Relaxed structures: Pm-3m TmMg(111) on Fm-3m Au(111)

4 cells of TmMg(111) on 13 of Au(111), with [1-10] along [3-41]; the film is strained by −0.8% and −0.8% in the plane and +0.4% along its normal. The learned potential PET-MAD placed the film on the substrate, for up to three pairs of terminations. DFT then relaxed up to 6 Å on each side of the interface, with the rest of the substrate held and the rest of the film rigid, and the same atoms of each slab alone.

The interface (65 Au, 24 Mg and 24 Tm atoms), relaxed in r2SCAN+rVV10:
113
Lattice="-2.9074 10.0714 0 -7.2684 -7.5535 0 0 0 38.4" pbc="T T F"
Au -7.267 -5.878 7.486
Au -5.813 -3.36 7.486
Au -7.267 -0.842 7.486
Au -4.359 -0.842 7.486
Au -1.452 -0.842 7.486
Au -8.721 1.676 7.486
Au -5.813 1.676 7.486
Au -2.906 1.676 7.486
Au -7.267 4.194 7.486
Au -4.359 4.194 7.486
Au -1.452 4.194 7.486
Au -5.813 6.711 7.486
Au -2.906 6.711 7.486
Au -5.814 -5.04 9.914
Au -7.268 -2.522 9.914
Au -4.361 -2.522 9.914
Au -8.722 -0.004 9.914
Au -5.814 -0.004 9.914
Au -2.907 -0.004 9.914
Au -7.268 2.514 9.914
Au -4.361 2.514 9.914
Au -1.454 2.514 9.914
Au -5.814 5.032 9.914
Au -2.907 5.032 9.914
Au -4.361 7.549 9.914
Au -2.907 10.067 9.914
Au -7.268 -4.196 12.285
Au -4.361 -4.196 12.285
Au -8.722 -1.679 12.285
Au -5.815 -1.679 12.285
Au -2.907 -1.679 12.285
Au -7.268 0.839 12.285
Au -4.361 0.839 12.285
Au -1.454 0.839 12.285
Au -8.722 3.357 12.285
Au -5.815 3.357 12.285
Au -2.907 3.357 12.285
Au -4.361 5.875 12.285
Au -2.907 8.393 12.285
Au -7.142 4.213 14.58
Au -1.367 4.243 14.58
Au -2.871 6.775 14.602
Au -5.758 -3.292 14.71
Au -7.179 -0.819 14.662
Au -4.213 -0.822 14.657
Au -5.655 1.66 14.682
Au -8.637 1.784 14.656
Au -4.29 4.149 14.688
Au -5.72 6.723 14.7
Au -7.203 -5.815 14.757
Au -2.761 1.696 14.771
Au -1.322 -0.801 14.856
Au -8.659 0.122 16.892
Au -2.716 5.083 16.91
Au -5.372 -5.084 17.005
Mg -7.747 -3.996 16.986
Au -5.659 -0.032 17.03
Au -7.009 2.474 17.048
Au -4.2 -2.465 17.068
Mg -4.275 7.48 17.132
Tm -4.072 2.499 17.237
Au -5.518 5.163 17.218
Au -2.633 -0.037 17.301
Tm -9.935 2.73 17.309
Au -7.552 -1.839 18.62
Au -1.659 2.203 19.106
Au -4.453 -0.92 19.437
Mg -6.897 0.887 19.392
Au -5.878 3.589 19.441
Au -2.622 7.976 19.373
Tm -5.299 -3.737 19.451
Tm -2.899 4.877 19.681
Mg -1.747 -0.347 19.981
Mg -3.991 1.807 20.697
Mg -8.75 3.075 20.68
Mg -5.175 6.941 20.776
Mg -7.264 -1.72 21.16
Tm -0.893 2.657 21.833
Tm -5.884 4.047 22.111
Tm -2.368 7.814 22.1
Tm -4.351 -1.068 22.183
Mg -5.255 -3.98 22.975
Mg -6.638 1.006 22.97
Mg -2.95 4.827 23.066
Mg -1.528 -0.191 23.161
Tm -7.368 -1.894 24.166
Tm -3.734 1.883 24.166
Tm -8.822 3.142 24.166
Tm -5.188 6.918 24.166
Mg -4.461 -1.055 25.248
Mg -0.827 2.722 25.248
Mg -5.915 3.981 25.248
Mg -2.281 7.758 25.248
Tm -5.191 -3.994 26.343
Tm -1.557 -0.217 26.343
Tm -6.645 1.042 26.343
Tm -3.011 4.819 26.343
Mg -7.37 -1.894 27.471
Mg -3.735 1.883 27.471
Mg -8.823 3.142 27.471
Mg -5.189 6.918 27.471
Tm -4.463 -1.058 28.608
Tm -0.829 2.719 28.608
Tm -5.917 3.978 28.608
Tm -2.283 7.755 28.608
Mg -5.189 -3.993 29.62
Mg -1.554 -0.216 29.62
Mg -6.642 1.043 29.62
Mg -3.008 4.819 29.62
Tm -7.373 -1.899 30.689
Tm -3.739 1.878 30.689
Tm -8.827 3.137 30.689
Tm -5.193 6.914 30.689

The strained slab of Pm-3m TmMg(111) alone (24 Mg and 24 Tm atoms), relaxed in r2SCAN+rVV10:
48
Lattice="-2.9074 10.0714 0 -7.2684 -7.5535 0 0 0 25.6" pbc="T T F"
Mg -5.781 -4.185 6.955
Mg -2.147 -0.409 6.955
Mg -7.235 0.85 6.955
Mg -3.6 4.627 6.955
Tm -7.961 -2.084 8.102
Tm -4.327 1.692 8.102
Tm -9.415 2.951 8.102
Tm -5.781 6.728 8.102
Mg -5.056 -1.252 8.777
Mg -1.421 2.525 8.777
Mg -6.509 3.784 8.777
Mg -2.875 7.56 8.777
Tm -5.784 -4.191 10.014
Tm -2.15 -0.415 10.014
Tm -7.237 0.844 10.014
Tm -3.603 4.621 10.014
Mg -7.967 -2.1 11.214
Mg -4.333 1.677 11.214
Mg -9.421 2.936 11.214
Mg -5.786 6.713 11.214
Tm -5.06 -1.26 12.192
Tm -1.426 2.517 12.192
Tm -6.514 3.776 12.192
Tm -2.88 7.552 12.192
Mg -5.787 -4.198 13.274
Mg -2.153 -0.421 13.274
Mg -7.241 0.838 13.274
Mg -3.607 4.615 13.274
Tm -7.971 -2.101 14.37
Tm -4.337 1.676 14.37
Tm -9.424 2.935 14.37
Tm -5.79 6.712 14.37
Mg -5.061 -1.26 15.497
Mg -1.427 2.517 15.497
Mg -6.515 3.776 15.497
Mg -2.881 7.552 15.497
Tm -5.789 -4.2 16.634
Tm -2.155 -0.424 16.634
Tm -7.243 0.835 16.634
Tm -3.609 4.612 16.634
Mg -7.968 -2.1 17.647
Mg -4.334 1.677 17.647
Mg -9.422 2.936 17.647
Mg -5.788 6.712 17.647
Tm -5.065 -1.264 18.715
Tm -1.431 2.512 18.715
Tm -6.519 3.771 18.715
Tm -2.885 7.548 18.715
